Relaxed surfaces of ZnNi4B4 (Immm)

Miller indices refer to the conventional cell with roughly a = 3.0 Å, b = 2.9 Å, c = 18.0 Å. A slab's termination, or an adsorbate's site, needn't be the most stable one. Unless it was free, the lattice is the bulk crystal's, which may come from another functional.

A (112) slab (16 B, 16 Ni and 4 Zn atoms), relaxed in RPBE:
36
Lattice="4.1812 0 0 -0.0616 9.5259 0 0 0 21.1017" pbc="T T F"
B 4.125 7.364 7.096
B 3.106 3.487 7.235
Ni 1.069 4.017 7.347
Ni 2.109 7.853 7.326
Zn 0.023 0.01 7.391
B 1.037 6.098 7.547
Ni 3.153 5.512 7.614
B 0.023 2.243 7.802
Ni 2.139 1.707 7.876
B 2.085 6.772 9.003
B 1.072 2.985 9.134
Ni 0.009 7.356 9.272
Ni 3.196 3.58 9.377
Zn 2.093 9.07 9.554
Ni 1.081 5.05 9.726
B 3.167 5.623 9.838
Ni 0.078 1.247 9.873
B 2.166 1.82 9.988
B 0.048 6.331 11.113
Ni 2.135 6.904 11.229
B 3.228 2.528 11.263
Ni 1.132 3.101 11.376
Zn 0.059 8.606 11.548
Ni 3.199 4.571 11.725
Ni 2.205 0.794 11.829
B 1.142 5.166 11.968
B 0.128 1.379 12.099
Ni 0.075 6.444 13.226
B 2.19 5.908 13.3
Ni 3.242 2.638 13.488
B 1.177 2.053 13.554
Zn 2.19 8.14 13.71
Ni 0.104 0.297 13.776
Ni 1.145 4.134 13.755
B 3.289 4.663 13.866
B 2.27 0.786 14.006

A (112) slab with H added as an adsorbate (32 B, 1 H, 32 Ni and 8 Zn atoms), relaxed in RPBE with the first 36 atoms held:
73
Lattice="8.3624 0 0 -0.0616 9.5259 0 0 0 21.1017" pbc="T T F"
B 4.125 7.364 5.846
B 8.306 7.364 5.846
B 3.106 3.487 5.985
B 7.288 3.487 5.985
Zn 0.023 0.01 6.141
Zn 4.205 0.01 6.141
Ni 1.069 4.017 6.097
Ni 5.25 4.017 6.097
Ni 2.109 7.853 6.076
Ni 6.291 7.853 6.076
B 1.037 6.098 6.297
B 5.218 6.098 6.297
Ni 3.153 5.512 6.364
Ni 7.334 5.512 6.364
Ni 2.139 1.707 6.626
Ni 6.32 1.707 6.626
B 0.023 2.243 6.552
B 4.204 2.243 6.552
B 2.085 6.772 7.753
B 6.267 6.772 7.753
B 1.072 2.985 7.884
B 5.253 2.985 7.884
Ni 0.009 7.356 8.022
Ni 4.19 7.356 8.022
Ni 3.196 3.58 8.127
Ni 7.377 3.58 8.127
Zn 2.093 9.07 8.304
Zn 6.274 9.07 8.304
Ni 1.081 5.05 8.476
Ni 5.262 5.05 8.476
Ni 0.078 1.247 8.623
Ni 4.259 1.247 8.623
B 3.167 5.623 8.588
B 7.348 5.623 8.588
B 2.166 1.82 8.738
B 6.347 1.82 8.738
B 0.047 6.337 9.857
B 4.234 6.344 9.858
Ni 2.127 6.905 9.935
B 3.228 2.527 10.018
B 7.412 2.554 10.003
Ni 6.32 6.912 9.971
Ni 1.148 3.094 10.134
Ni 5.314 3.11 10.126
Zn 0.054 8.623 10.277
Zn 4.262 8.62 10.277
Ni 3.204 4.594 10.455
Ni 7.385 4.582 10.469
Ni 6.423 0.814 10.572
Ni 2.235 0.798 10.736
B 1.147 5.177 10.709
B 5.327 5.18 10.716
B 0.131 1.406 10.836
B 4.329 1.394 10.846
B 2.206 5.921 12.023
B 6.385 5.936 12.042
Ni 0.084 6.473 11.959
Ni 4.271 6.474 11.971
Ni 3.283 2.699 12.208
Ni 7.422 2.669 12.246
B 1.177 2.097 12.256
B 5.364 2.097 12.311
Zn 2.199 8.167 12.273
Ni 0.064 0.329 12.483
Ni 4.356 0.303 12.486
Ni 1.153 4.165 12.495
Ni 5.349 4.17 12.509
Zn 6.375 8.153 12.452
B 3.309 4.697 12.609
B 7.483 4.693 12.613
B 6.436 0.805 12.748
B 2.231 0.906 12.95
H 2.446 0.583 14.103

A (112) slab with H added as an adsorbate (32 B, 1 H, 32 Ni and 8 Zn atoms), relaxed in RPBE with the first 36 atoms held:
73
Lattice="8.3624 0 0 -0.0616 9.5259 0 0 0 21.1017" pbc="T T F"
B 4.125 7.364 5.846
B 8.306 7.364 5.846
B 3.106 3.487 5.985
B 7.288 3.487 5.985
Zn 0.023 0.01 6.141
Zn 4.205 0.01 6.141
Ni 1.069 4.017 6.097
Ni 5.25 4.017 6.097
Ni 2.109 7.853 6.076
Ni 6.291 7.853 6.076
B 1.037 6.098 6.297
B 5.218 6.098 6.297
Ni 3.153 5.512 6.364
Ni 7.334 5.512 6.364
Ni 2.139 1.707 6.626
Ni 6.32 1.707 6.626
B 0.023 2.243 6.552
B 4.204 2.243 6.552
B 2.085 6.772 7.753
B 6.267 6.772 7.753
B 1.072 2.985 7.884
B 5.253 2.985 7.884
Ni 0.009 7.356 8.022
Ni 4.19 7.356 8.022
Ni 3.196 3.58 8.127
Ni 7.377 3.58 8.127
Zn 2.093 9.07 8.304
Zn 6.274 9.07 8.304
Ni 1.081 5.05 8.476
Ni 5.262 5.05 8.476
Ni 0.078 1.247 8.623
Ni 4.259 1.247 8.623
B 3.167 5.623 8.588
B 7.348 5.623 8.588
B 2.166 1.82 8.738
B 6.347 1.82 8.738
B 0.056 6.34 9.846
B 4.235 6.331 9.861
B 3.238 2.528 10.01
B 7.411 2.538 10.021
Ni 2.146 6.908 9.968
Ni 6.335 6.893 9.982
Ni 1.137 3.097 10.139
Ni 5.329 3.108 10.127
Zn 0.056 8.628 10.261
Zn 4.241 8.602 10.293
Ni 3.214 4.569 10.47
Ni 7.425 4.578 10.531
Ni 2.22 0.788 10.57
Ni 6.375 0.788 10.551
B 1.152 5.171 10.71
B 5.338 5.172 10.717
B 0.134 1.364 10.834
B 4.317 1.377 10.844
Ni 0.092 6.55 11.883
B 2.192 5.924 12.031
B 6.386 5.89 12.049
Ni 4.25 6.446 11.967
B 1.189 2.026 12.243
Ni 3.245 2.629 12.234
Ni 7.406 2.596 12.205
B 5.352 2.05 12.306
Zn 6.361 8.134 12.449
Ni 0.106 0.276 12.509
Ni 4.293 0.288 12.52
Ni 1.155 4.115 12.486
Ni 5.298 4.127 12.5
Zn 2.2 8.134 12.47
B 3.262 4.664 12.616
B 2.27 0.774 12.744
B 6.441 0.771 12.741
B 7.432 4.704 12.73
H 8.18 4.527 13.736

A (112) slab with S added as an adsorbate (32 B, 32 Ni, 1 S and 8 Zn atoms), relaxed in RPBE with the first 36 atoms held:
73
Lattice="8.3624 0 0 -0.0616 9.5259 0 0 0 21.1017" pbc="T T F"
B 4.125 7.364 5.846
B 8.306 7.364 5.846
B 3.106 3.487 5.985
B 7.288 3.487 5.985
Zn 0.023 0.01 6.141
Zn 4.205 0.01 6.141
Ni 1.069 4.017 6.097
Ni 5.25 4.017 6.097
Ni 2.109 7.853 6.076
Ni 6.291 7.853 6.076
B 1.037 6.098 6.297
B 5.218 6.098 6.297
Ni 3.153 5.512 6.364
Ni 7.334 5.512 6.364
Ni 2.139 1.707 6.626
Ni 6.32 1.707 6.626
B 0.023 2.243 6.552
B 4.204 2.243 6.552
B 2.085 6.772 7.753
B 6.267 6.772 7.753
B 1.072 2.985 7.884
B 5.253 2.985 7.884
Ni 0.009 7.356 8.022
Ni 4.19 7.356 8.022
Ni 3.196 3.58 8.127
Ni 7.377 3.58 8.127
Zn 2.093 9.07 8.304
Zn 6.274 9.07 8.304
Ni 1.081 5.05 8.476
Ni 5.262 5.05 8.476
Ni 0.078 1.247 8.623
Ni 4.259 1.247 8.623
B 3.167 5.623 8.588
B 7.348 5.623 8.588
B 2.166 1.82 8.738
B 6.347 1.82 8.738
B 0.055 6.343 9.851
B 4.229 6.332 9.853
B 3.221 2.529 10.009
B 7.4 2.502 10.017
Ni 2.131 6.915 9.976
Ni 6.33 6.927 9.98
Ni 1.13 3.1 10.123
Ni 5.324 3.087 10.136
Zn 0.035 8.631 10.308
Zn 4.251 8.623 10.295
Ni 7.381 4.583 10.441
Ni 3.199 4.571 10.464
Ni 2.185 0.797 10.58
B 1.148 5.16 10.695
B 5.325 5.17 10.703
Ni 6.377 0.794 10.756
B 4.302 1.394 10.841
B 0.128 1.366 10.853
Ni 0.102 6.44 11.941
B 2.19 5.928 12.039
B 6.382 5.884 12.012
Ni 4.234 6.448 11.958
Ni 3.229 2.666 12.244
Ni 7.441 2.693 12.183
B 1.19 2.104 12.257
B 5.328 2.108 12.266
Zn 6.315 8.081 12.334
Zn 2.218 8.154 12.439
Ni 4.254 0.334 12.503
Ni 1.156 4.161 12.501
Ni 5.312 4.161 12.502
Ni 0.244 0.33 12.612
B 3.283 4.683 12.615
B 7.489 4.685 12.603
B 2.277 0.829 12.769
B 6.378 0.992 12.994
S 6.98 9.384 14.243

A (112) slab with S added as an adsorbate (32 B, 32 Ni, 1 S and 8 Zn atoms), relaxed in RPBE with the first 36 atoms held:
73
Lattice="8.3624 0 0 -0.0616 9.5259 0 0 0 21.1017" pbc="T T F"
B 4.125 7.364 5.846
B 8.306 7.364 5.846
B 3.106 3.487 5.985
B 7.288 3.487 5.985
Zn 0.023 0.01 6.141
Zn 4.205 0.01 6.141
Ni 1.069 4.017 6.097
Ni 5.25 4.017 6.097
Ni 2.109 7.853 6.076
Ni 6.291 7.853 6.076
B 1.037 6.098 6.297
B 5.218 6.098 6.297
Ni 3.153 5.512 6.364
Ni 7.334 5.512 6.364
Ni 2.139 1.707 6.626
Ni 6.32 1.707 6.626
B 0.023 2.243 6.552
B 4.204 2.243 6.552
B 2.085 6.772 7.753
B 6.267 6.772 7.753
B 1.072 2.985 7.884
B 5.253 2.985 7.884
Ni 0.009 7.356 8.022
Ni 4.19 7.356 8.022
Ni 3.196 3.58 8.127
Ni 7.377 3.58 8.127
Zn 2.093 9.07 8.304
Zn 6.274 9.07 8.304
Ni 1.081 5.05 8.476
Ni 5.262 5.05 8.476
Ni 0.078 1.247 8.623
Ni 4.259 1.247 8.623
B 3.167 5.623 8.588
B 7.348 5.623 8.588
B 2.166 1.82 8.738
B 6.347 1.82 8.738
B 0.051 6.332 9.853
B 4.233 6.33 9.854
B 3.224 2.544 10.033
B 7.423 2.528 10.008
Ni 2.159 6.899 9.984
Ni 6.329 6.903 9.97
Ni 1.144 3.101 10.133
Ni 5.322 3.104 10.146
Zn 0.067 8.606 10.285
Zn 4.237 8.624 10.262
Ni 6.413 0.779 10.546
Ni 7.389 4.568 10.472
Ni 2.21 0.788 10.576
Ni 3.216 4.576 10.553
B 1.153 5.177 10.701
B 5.325 5.162 10.716
B 0.139 1.352 10.823
B 4.308 1.382 10.844
Ni 0.046 6.474 11.945
Ni 4.273 6.537 11.901
B 2.17 5.946 12.029
B 6.372 5.925 12.032
B 1.181 2.026 12.247
B 5.408 2.007 12.186
Ni 7.458 2.608 12.223
Ni 3.277 2.59 12.303
Ni 0.129 0.277 12.526
Ni 4.315 0.26 12.499
Ni 1.093 4.143 12.462
Ni 5.391 4.11 12.532
Zn 2.18 8.149 12.452
Zn 6.377 8.133 12.471
B 7.454 4.661 12.614
B 2.281 0.769 12.745
B 6.483 0.771 12.734
B 3.171 4.869 12.859
S 3.803 3.871 14.198
